Relaxed structures: TaGe2 on GaSb(110)

The contact is strained to fit the semiconductor's face, in one or more orientations, and the learned potential PET-MAD chose the terminations. DFT then relaxed each cell, with the semiconductor's middle held.

A periodic cell with two interfaces (Ga55Ge60Sb56Ta33), relaxed in r2SCAN:
204
Lattice="8.6722 0 0 0 12.2643 0 -3.7088 5.0398 45.1973" pbc="T T T"
Sb 2.168 1.533 1.084
Sb 6.504 1.533 1.084
Ga 0 6.132 1.084
Ga 4.336 6.132 1.084
Sb 2.168 7.665 1.084
Sb 6.504 7.665 1.084
Ga 0 12.264 1.084
Ga 4.336 12.264 1.084
Ga 2.168 3.066 3.252
Ga 6.504 3.066 3.252
Sb 0 4.599 3.252
Sb 4.336 4.599 3.252
Ga 2.168 9.198 3.252
Ga 6.504 9.198 3.252
Sb 0 10.731 3.252
Sb 4.336 10.731 3.252
Sb 2.168 1.533 5.42
Sb 6.504 1.533 5.42
Ga 0 6.132 5.42
Ga 4.336 6.132 5.42
Sb 2.168 7.665 5.42
Sb 6.504 7.665 5.42
Ga 0 12.264 5.42
Ga 4.336 12.264 5.42
Ga 2.171 9.27 7.536
Ga 2.167 3.018 7.627
Ga 6.51 3.011 7.637
Sb 4.343 4.547 7.56
Sb 0.001 4.556 7.559
Ga 6.469 9.232 7.56
Sb -0.03 10.751 7.624
Sb 4.334 10.8 7.638
Ga 0.007 6.235 9.585
Sb 2.191 7.69 9.627
Ga 4.31 6.13 9.661
Sb 6.48 7.671 9.687
Sb 2.122 1.455 9.822
Sb 6.525 1.529 9.885
Ga -0.027 12.177 9.898
Ga 4.354 12.261 9.911
Sb 4.167 4.58 11.797
Sb -0.041 4.804 11.776
Ga 2.225 9.134 11.808
Ga 1.973 3.092 11.879
Ga 6.461 3.287 11.89
Ga 6.524 9.117 11.899
Sb 0.079 10.649 12.113
Sb 4.387 10.666 12.06
Sb 6.417 7.436 14.034
Sb 2.161 7.731 14.045
Ga 4.068 5.866 14.076
Ge 0.05 6.031 14.167
Sb 1.46 2.394 14.485
Sb 6.68 2.848 14.539
Ga 0.82 11.206 14.743
Ga 4.348 10.875 14.771
Ge 6.942 11.106 15.507
Ge 4.077 2.719 15.565
Ta -0.101 4.303 16.21
Ta 5.295 5.037 16.289
Ta 2.524 9.498 16.271
Ta 2.814 12.673 16.327
Ta -0.485 13.376 16.305
Ta 5.814 8.858 16.36
Ge 2.528 4.958 16.803
Ge -0.142 8.965 16.756
Ge 5.506 12.949 16.811
Ge -1.358 6.594 17.334
Ge 3.8 7.253 17.321
Ge 1.429 2.525 17.618
Ge 0.922 11.297 17.64
Ge 6.71 3.055 17.658
Ge 4.335 10.758 17.707
Ta 4.062 2.866 18.322
Ta 1.214 6.931 18.337
Ta 6.97 10.957 18.359
Ge -0.047 4.523 18.981
Ge 5.278 5.293 18.961
Ge 5.773 8.512 18.994
Ge 2.419 9.316 19.013
Ge 2.872 12.703 19.027
Ge -0.494 13.39 19.026
Ge 2.622 4.863 19.613
Ge -0.249 8.957 19.635
Ge 5.525 13.044 19.705
Ta -1.436 6.569 20.424
Ta 3.797 7.25 20.425
Ta 1.432 2.469 20.466
Ta 6.703 3.158 20.453
Ta 4.338 10.674 20.483
Ta 0.952 11.351 20.485
Ge 4.069 2.83 21.147
Ge 1.185 6.912 21.15
Ge -1.694 10.985 21.169
Ge -0.034 4.538 21.848
Ge 5.287 5.195 21.838
Ge 5.747 8.633 21.869
Ge 2.403 9.277 21.883
Ge 2.859 12.724 21.891
Ge -0.487 13.356 21.889
Ta 2.628 4.875 22.546
Ta -0.258 8.953 22.573
Ta 5.516 13.042 22.568
Ge -1.454 6.541 23.24
Ge 6.705 3.193 23.262
Ge 3.829 7.27 23.262
Ge 4.326 10.628 23.285
Ge 0.932 11.366 23.284
Ge 1.431 14.725 23.254
Ge 4.079 2.83 23.947
Ge 1.188 6.904 23.941
Ge -1.714 10.993 23.968
Ta -0.008 4.526 24.671
Ta 5.274 5.216 24.673
Ta 5.762 8.62 24.715
Ta 2.388 9.261 24.726
Ta 2.894 12.717 24.687
Ta -0.529 13.384 24.685
Ge 2.631 4.877 25.425
Ge -0.253 8.944 25.448
Ge 5.513 13.047 25.454
Ge -1.936 3.172 26.131
Ge -1.477 6.59 26.133
Ge 4.304 10.638 26.145
Ge 0.989 11.313 26.15
Ge 1.41 14.734 26.1
Ge 3.844 7.279 26.162
Ta 1.212 6.953 26.79
Ta -1.686 10.94 26.799
Ta 4.057 15.084 26.763
Ge 0.052 4.491 27.473
Ge 5.231 5.212 27.485
Ge 2.893 12.689 27.514
Ge -0.58 13.425 27.506
Ge 5.797 8.571 27.669
Ge 2.347 9.34 27.771
Ge 2.673 4.786 28.206
Ge -0.269 8.92 28.184
Ge 5.458 13.228 28.404
Ta 4.434 10.792 28.809
Ta 1.425 14.664 28.814
Ta -1.915 3.286 28.888
Ta -1.416 6.393 28.865
Ta 3.823 7.216 28.894
Ta 0.834 11.478 28.866
Ge -1.779 11.295 29.53
Ge 1.22 6.636 29.553
Ge 4.013 15.034 29.675
Ga 2.884 12.6 30.4
Ga -0.768 13.553 30.45
Sb 5.125 5.242 30.563
Sb 0.197 4.2 30.68
Ga -1.425 7.97 31.064
Sb 4.833 9.316 31.136
Sb 0.571 9.835 31.239
Ga 2.495 8.009 31.321
Sb -1.501 12.703 33.045
Sb 2.87 12.684 33.13
Ga 0.445 5.032 33.296
Ga 4.957 5.29 33.283
Ga 4.975 11.096 33.279
Sb -1.533 6.754 33.437
Ga 0.673 11.255 33.444
Sb 2.626 6.534 33.46
Ga -1.587 14.159 35.3
Ga 2.837 14.247 35.305
Sb 4.986 15.795 35.303
Sb 0.589 15.672 35.367
Sb 4.967 9.638 35.494
Ga 2.771 8.137 35.554
Ga -1.51 8.187 35.615
Sb 0.644 9.694 35.556
Ga 0.63 4.986 37.56
Ga 4.971 5 37.561
Sb 2.798 6.531 37.639
Ga 4.938 11.2 37.629
Sb -1.57 12.729 37.572
Sb 2.801 12.766 37.561
Sb -1.531 6.531 37.651
Ga 0.631 11.247 37.664
Ga -1.541 8.106 39.777
Ga 2.795 8.106 39.777
Sb 0.627 9.639 39.777
Sb 4.963 9.639 39.777
Ga -1.541 14.238 39.777
Ga 2.795 14.238 39.777
Sb 0.627 15.771 39.777
Sb 4.963 15.771 39.777
Ga 0.627 5.04 41.945
Ga 4.963 5.04 41.945
Sb -1.541 6.573 41.945
Sb 2.795 6.573 41.945
Ga 0.627 11.172 41.945
Ga 4.963 11.172 41.945
Sb -1.541 12.705 41.945
Sb 2.795 12.705 41.945
Ga -1.541 8.106 44.113
Ga 2.795 8.106 44.113
Sb 0.627 9.639 44.113
Sb 4.963 9.639 44.113
Ga -1.541 14.238 44.113
Ga 2.795 14.238 44.113
Sb 0.627 15.771 44.113
Sb 4.963 15.771 44.113

A periodic cell with two interfaces (Ga52Ge79Sb52Ta40), relaxed in r2SCAN:
223
Lattice="-8.6722 0 0 -4.3361 -12.2643 0 -3.8011 0.7174 46.4622" pbc="T T T"
Sb -10.84 -10.731 1.084
Sb -6.504 -10.731 1.084
Ga -8.672 -6.132 1.084
Ga -4.336 -6.132 1.084
Sb -6.504 -4.599 1.084
Sb -2.168 -4.599 1.084
Ga -8.672 0 1.084
Ga -4.336 0 1.084
Ga -10.84 -9.198 3.252
Ga -6.504 -9.198 3.252
Sb -8.672 -7.665 3.252
Sb -4.336 -7.665 3.252
Ga -6.504 -3.066 3.252
Ga -2.168 -3.066 3.252
Sb -8.672 -1.533 3.252
Sb -4.336 -1.533 3.252
Sb -10.84 -10.731 5.42
Sb -6.504 -10.731 5.42
Ga -8.672 -6.132 5.42
Ga -4.336 -6.132 5.42
Sb -6.504 -4.599 5.42
Sb -2.168 -4.599 5.42
Ga -8.672 0 5.42
Ga -4.336 0 5.42
Sb -4.341 -7.69 7.517
Ga -10.804 -9.166 7.572
Ga -6.487 -9.217 7.56
Sb -8.626 -7.666 7.584
Ga -6.524 -3.063 7.615
Ga -2.151 -3.032 7.587
Sb -8.648 -1.505 7.643
Sb -4.358 -1.526 7.608
Ga -4.498 -5.993 9.496
Sb -6.49 -10.787 9.674
Sb -10.861 -4.698 9.65
Sb -10.789 -10.561 9.811
Ga -8.634 -6.15 9.767
Ga -4.357 0.032 9.778
Ga -8.548 0.107 9.784
Sb -6.569 -4.44 9.936
Sb -4.656 -7.366 11.691
Sb -4.242 -1.62 11.853
Ga -5.959 -9.7 12.027
Ga -11.16 -8.917 11.95
Sb -8.554 -7.804 12.038
Ga -2.342 -3.572 12.021
Sb -8.404 -0.4 12.562
Ga -6.172 -4.216 12.727
Ge -7.865 -2.725 13.845
Ge -8.152 -5.839 13.957
Ge -8.434 -11.313 14.123
Ge -11.13 -11.178 14.088
Ge -2.509 -1.423 14.145
Ge -11.351 -6.416 14.179
Ta -5.739 -11.158 14.321
Ge -12.787 -8.822 14.315
Ge -7.117 -8.763 14.312
Ta -5.487 -6.425 14.312
Ge -4.114 -3.925 14.262
Ta -5.52 -1.473 14.343
Ta -9.963 -8.83 14.368
Ta -10.092 -3.984 14.43
Ge -9.194 -0.317 16.339
Ge -6.359 -5.046 16.376
Ge -9.229 -10.119 16.503
Ge -4.896 -7.615 16.547
Ge -10.64 -7.527 16.507
Ge -9.201 -5.2 16.52
Ge -4.916 -2.761 16.5
Ge -10.648 -2.621 16.537
Ta -3.494 -0.265 16.55
Ge -6.385 -0.226 16.463
Ta -12.106 -10.078 16.579
Ge -6.326 -10.019 16.564
Ta -7.77 -7.562 16.597
Ta -3.427 -5.142 16.591
Ta -7.784 -2.685 16.605
Ge -4.952 -5.128 18.737
Ge -1.944 -0.253 18.705
Ge -10.63 -10.073 18.762
Ge -13.59 -10.03 18.774
Ta -7.79 -10.048 18.796
Ta -12.101 -7.611 18.798
Ge -9.257 -7.583 18.778
Ge -6.306 -7.614 18.775
Ge -10.623 -5.162 18.772
Ta -7.773 -5.15 18.794
Ge -9.26 -2.673 18.774
Ge -6.304 -2.721 18.774
Ta -3.458 -2.692 18.789
Ta -7.797 -0.241 18.762
Ge -4.942 -0.228 18.751
Ta -14.296 -11.281 21.027
Ge -11.366 -11.281 21.016
Ge -8.538 -11.292 21.021
Ge -12.872 -8.829 21.033
Ta -9.953 -8.828 21.036
Ge -7.026 -8.815 21.031
Ge -11.36 -6.358 21.032
Ge -8.536 -6.375 21.034
Ta -5.602 -6.367 21.036
Ta -9.942 -3.919 21.044
Ge -7.021 -3.914 21.035
Ge -4.199 -3.932 21.024
Ge -8.535 -1.47 21.023
Ta -5.611 -1.468 21.036
Ge -2.682 -1.451 21.012
Ta -12.113 -10.051 23.283
Ge -9.248 -10.078 23.277
Ge -6.311 -10.024 23.271
Ge -10.644 -7.565 23.287
Ta -7.78 -7.598 23.297
Ge -4.919 -7.623 23.288
Ge -9.249 -5.168 23.301
Ta -12.122 -5.145 23.306
Ge -6.313 -5.119 23.298
Ge -10.643 -2.661 23.288
Ta -7.773 -2.686 23.297
Ge -4.91 -2.721 23.288
Ge -9.244 -0.267 23.278
Ge -6.306 -0.214 23.288
Ta -3.446 -0.242 23.285
Ge -10.663 -10.079 25.527
Ge -13.576 -10.025 25.527
Ta -7.775 -10.045 25.487
Ta -12.118 -7.584 25.502
Ge -9.236 -7.561 25.548
Ta -7.778 -5.138 25.529
Ta -3.439 -2.703 25.506
Ge -10.649 -0.256 25.526
Ta -7.778 -0.247 25.502
Ge -6.335 -7.63 25.564
Ge -10.665 -5.172 25.569
Ge -4.902 -5.116 25.563
Ge -9.222 -2.666 25.57
Ge -6.326 -2.723 25.572
Ge -4.889 -0.198 25.552
Ge -12.872 -8.814 27.74
Ta -9.971 -8.822 27.749
Ge -11.36 -1.461 27.727
Ta -14.294 -11.271 27.758
Ge -11.345 -11.305 27.768
Ge -8.565 -11.192 27.815
Ge -7.015 -8.876 27.814
Ge -11.345 -6.393 27.827
Ge -8.554 -6.357 27.801
Ta -5.626 -6.366 27.807
Ta -9.951 -3.926 27.818
Ge -4.197 -3.895 27.832
Ge -8.544 -1.425 27.829
Ta -5.593 -1.448 27.796
Ge -7.036 -3.953 27.869
Ta -12.121 -10.036 29.895
Ta -7.773 -7.596 29.931
Ta -3.445 -0.26 29.872
Ge -13.595 -7.754 30.011
Ta -12.168 -5.175 30.007
Ge -10.61 -2.573 30.028
Ta -7.727 -2.62 30.038
Ge -4.947 -2.724 30.065
Ge -6.386 -0.126 30.122
Ge -10.578 -7.616 30.162
Ge -9.268 -5.262 30.242
Ge -6.365 -5.132 30.187
Ge -9.294 -0.182 30.173
Ge -6.482 -10.13 30.255
Ge -9.226 -9.962 30.263
Ga -9.299 -3.485 32.073
Ga -12.041 -3.399 32.102
Ga -13.331 -10.806 32.237
Ga -11.33 -8.953 32.256
Sb -12.749 -6.606 32.481
Sb -3.98 -0.815 32.513
Sb -7.075 -7.241 32.65
Sb -6.759 -1.793 32.638
Ga -7.951 0.215 34.147
Sb -14.9 -9.596 34.152
Sb -10.461 -10.071 34.51
Ga -8.172 -11.378 34.559
Ga -7.901 -5.606 34.643
Sb -10.061 -4.028 34.571
Ga -12.434 -5.258 34.705
Sb -5.973 -3.797 34.673
Ga -14.589 -8.527 36.638
Sb -8.16 -0.744 36.64
Ga -10.339 -8.53 36.681
Sb -12.463 -6.934 36.75
Ga -10.257 -2.323 36.677
Sb -3.763 -0.756 36.677
Sb -8.114 -7.063 36.797
Ga -5.982 -2.24 36.777
Sb -14.613 -10.01 38.849
Sb -10.308 -3.873 38.848
Ga -12.464 -11.537 38.87
Ga -8.102 -11.547 38.879
Sb -10.29 -10.027 38.872
Ga -12.476 -5.401 38.9
Ga -8.137 -5.41 38.881
Sb -5.968 -3.862 38.876
Ga -14.641 -8.481 41.042
Ga -10.305 -8.481 41.042
Sb -12.473 -6.948 41.042
Sb -8.137 -6.948 41.042
Ga -10.305 -2.349 41.042
Ga -5.969 -2.349 41.042
Sb -12.473 -0.816 41.042
Sb -8.137 -0.816 41.042
Ga -12.473 -11.547 43.21
Ga -8.137 -11.547 43.21
Sb -14.641 -10.014 43.21
Sb -10.305 -10.014 43.21
Ga -12.473 -5.415 43.21
Ga -8.137 -5.415 43.21
Sb -10.305 -3.882 43.21
Sb -5.969 -3.882 43.21
Ga -14.641 -8.481 45.378
Ga -10.305 -8.481 45.378
Sb -12.473 -6.948 45.378
Sb -8.137 -6.948 45.378
Ga -10.305 -2.349 45.378
Ga -5.969 -2.349 45.378
Sb -12.473 -0.816 45.378
Sb -8.137 -0.816 45.378
